Relaxed surfaces of Zr2BN (Cmcm)

Miller indices refer to the conventional cell with roughly a = 3.4 Å, b = 19.2 Å, c = 3.2 Å. A slab's termination, or an adsorbate's site, needn't be the most stable one. Unless it was free, the lattice is the bulk crystal's, which may come from another functional.

A (010) slab (2 B, 2 N and 4 Zr atoms), relaxed in r2SCAN with the first 4 atoms held:
8
Lattice="3.2038 0 0 0 3.3669 0 0 0 22.3127" pbc="T T F"
B 0.801 1.683 9.316
Zr 2.403 0 10.278
N 2.403 0 12.521
Zr 0.801 1.683 12.599
Zr 0.801 0 7.555
B 2.403 1.683 8.47
Zr 2.403 0 14.687
N 0.801 1.683 14.862

A (010) slab (2 B, 2 N and 4 Zr atoms), relaxed in r2SCAN with the first 4 atoms held:
8
Lattice="3.2038 0 0 0 3.3669 0 0 0 22.3127" pbc="T T F"
Zr 0.801 0 6.305
B 2.403 1.683 7.22
B 0.801 1.683 8.066
Zr 2.403 0 9.028
Zr 0.801 1.683 11.206
N 2.403 0 11.351
Zr 2.403 0 13.414
N 0.801 1.683 13.523

A (010) slab with H added as an adsorbate (8 B, 1 H, 8 N and 16 Zr atoms), relaxed in r2SCAN with the first 16 atoms held:
33
Lattice="0 6.7339 0 -6.4077 -3.3669 0 0 0 22.3127" pbc="T T F"
N -5.607 -1.683 6.201
N -5.607 1.683 6.201
N -2.403 1.683 6.201
N -2.403 5.05 6.201
Zr -4.005 0 6.376
Zr -0.801 0 6.376
Zr -4.005 3.367 6.376
Zr -0.801 3.367 6.376
Zr -5.607 -1.683 8.464
N -4.005 0 8.542
N -0.801 0 8.542
Zr -5.607 1.683 8.464
Zr -2.403 1.683 8.464
N -4.005 3.367 8.542
N -0.801 3.367 8.542
Zr -2.403 5.05 8.464
Zr -3.999 0 10.784
Zr -0.801 0 10.779
Zr -4.01 3.367 10.784
Zr -0.801 3.367 10.769
B -5.606 -1.688 11.779
B -5.606 1.688 11.779
B -2.404 1.679 11.779
B -2.404 5.055 11.779
B -4.005 -1.683 12.618
B -4.005 1.683 12.618
B -0.801 1.7 12.574
B -0.801 5.034 12.574
Zr -5.605 0 13.514
Zr -2.404 3.367 13.514
Zr -2.33 0 13.578
Zr -5.68 3.367 13.578
H -0.801 0 15.014

A (010) slab with H added as an adsorbate (8 B, 1 H, 8 N and 16 Zr atoms), relaxed in r2SCAN with the first 16 atoms held:
33
Lattice="0 6.7339 0 -6.4077 -3.3669 0 0 0 22.3127" pbc="T T F"
N -5.607 -1.683 6.201
N -5.607 1.683 6.201
N -2.403 1.683 6.201
N -2.403 5.05 6.201
Zr -4.005 0 6.376
Zr -0.801 0 6.376
Zr -4.005 3.367 6.376
Zr -0.801 3.367 6.376
Zr -5.607 -1.683 8.464
N -4.005 0 8.542
N -0.801 0 8.542
Zr -5.607 1.683 8.464
Zr -2.403 1.683 8.464
N -4.005 3.367 8.542
N -0.801 3.367 8.542
Zr -2.403 5.05 8.464
Zr -4.006 0 10.769
Zr -0.807 0 10.775
Zr -3.999 3.367 10.775
Zr -0.8 3.367 10.769
B -5.607 -1.681 11.77
B -5.607 1.681 11.77
B -2.403 1.683 11.781
B -2.403 5.05 11.781
B -4.005 -1.68 12.603
B -4.005 1.68 12.603
B -0.8 1.687 12.603
B -0.8 5.047 12.603
Zr -5.607 0 13.517
Zr -2.394 0 13.519
Zr -2.412 3.367 13.519
Zr -5.607 3.367 13.582
H -5.607 3.367 15.553

A (010) slab with Cl added as an adsorbate (8 B, 1 Cl, 8 N and 16 Zr atoms), relaxed in r2SCAN with the first 16 atoms held:
33
Lattice="0 6.7339 0 -6.4077 -3.3669 0 0 0 22.3127" pbc="T T F"
N -5.607 -1.683 6.201
N -5.607 1.683 6.201
N -2.403 1.683 6.201
N -2.403 5.05 6.201
Zr -4.005 0 6.376
Zr -0.801 0 6.376
Zr -4.005 3.367 6.376
Zr -0.801 3.367 6.376
Zr -5.607 -1.683 8.464
N -4.005 0 8.542
N -0.801 0 8.542
Zr -5.607 1.683 8.464
Zr -2.403 1.683 8.464
N -4.005 3.367 8.542
N -0.801 3.367 8.542
Zr -2.403 5.05 8.464
Zr -4.006 0 10.772
Zr -0.801 0 10.766
Zr -4.004 3.367 10.772
Zr -0.801 3.367 10.77
B -5.605 -1.674 11.758
B -5.605 1.675 11.758
B -2.405 1.693 11.758
B -2.405 5.042 11.758
B -4.005 -1.683 12.613
B -4.005 1.684 12.613
B -0.801 1.676 12.582
B -0.801 5.058 12.582
Zr -2.402 0 13.485
Zr -5.608 3.367 13.484
Zr -5.655 0 13.561
Zr -2.354 3.367 13.562
Cl -0.801 3.368 15.728

A (010) slab with Cl added as an adsorbate (8 B, 1 Cl, 8 N and 16 Zr atoms), relaxed in r2SCAN with the first 16 atoms held:
33
Lattice="0 6.7339 0 -6.4077 -3.3669 0 0 0 22.3127" pbc="T T F"
N -5.607 -1.683 6.201
N -5.607 1.683 6.201
N -2.403 1.683 6.201
N -2.403 5.05 6.201
Zr -4.005 0 6.376
Zr -0.801 0 6.376
Zr -4.005 3.367 6.376
Zr -0.801 3.367 6.376
Zr -5.607 -1.683 8.464
N -4.005 0 8.542
N -0.801 0 8.542
Zr -5.607 1.683 8.464
Zr -2.403 1.683 8.464
N -4.005 3.367 8.542
N -0.801 3.367 8.542
Zr -2.403 5.05 8.464
Zr -4.005 0.01 10.766
Zr -0.801 0 10.787
Zr -4.005 3.357 10.766
Zr -0.801 3.367 10.787
B -5.614 -1.683 11.76
B -5.602 1.683 11.809
B -2.407 1.683 11.809
B -2.396 5.05 11.76
B -4.005 -1.683 12.458
B -4.005 1.683 12.625
B -0.816 1.683 12.631
B -0.786 5.05 12.631
Zr -5.58 -0.037 13.553
Zr -2.43 -0.037 13.553
Zr -5.58 3.404 13.553
Zr -2.43 3.404 13.553
Cl -4.005 -1.683 15.417

A (010) slab with Cl added as an adsorbate (8 B, 1 Cl, 8 N and 16 Zr atoms), relaxed in r2SCAN with the first 16 atoms held:
33
Lattice="0 6.7339 0 -6.4077 -3.3669 0 0 0 22.3127" pbc="T T F"
N -5.607 -1.683 6.201
N -5.607 1.683 6.201
N -2.403 1.683 6.201
N -2.403 5.05 6.201
Zr -4.005 0 6.376
Zr -0.801 0 6.376
Zr -4.005 3.367 6.376
Zr -0.801 3.367 6.376
Zr -5.607 -1.683 8.464
N -4.005 0 8.542
N -0.801 0 8.542
Zr -5.607 1.683 8.464
Zr -2.403 1.683 8.464
N -4.005 3.367 8.542
N -0.801 3.367 8.542
Zr -2.403 5.05 8.464
Zr -4.009 0 10.765
Zr -0.804 0 10.774
Zr -4.002 3.367 10.774
Zr -0.797 3.367 10.765
B -5.607 -1.687 11.76
B -5.607 1.687 11.76
B -2.403 1.683 11.764
B -2.403 5.05 11.764
B -4.006 -1.681 12.605
B -4.006 1.681 12.605
B -0.8 1.686 12.605
B -0.8 5.047 12.605
Zr -5.607 0 13.492
Zr -2.399 0 13.498
Zr -2.407 3.367 13.498
Zr -5.607 3.367 13.584
Cl -5.607 3.367 16.054
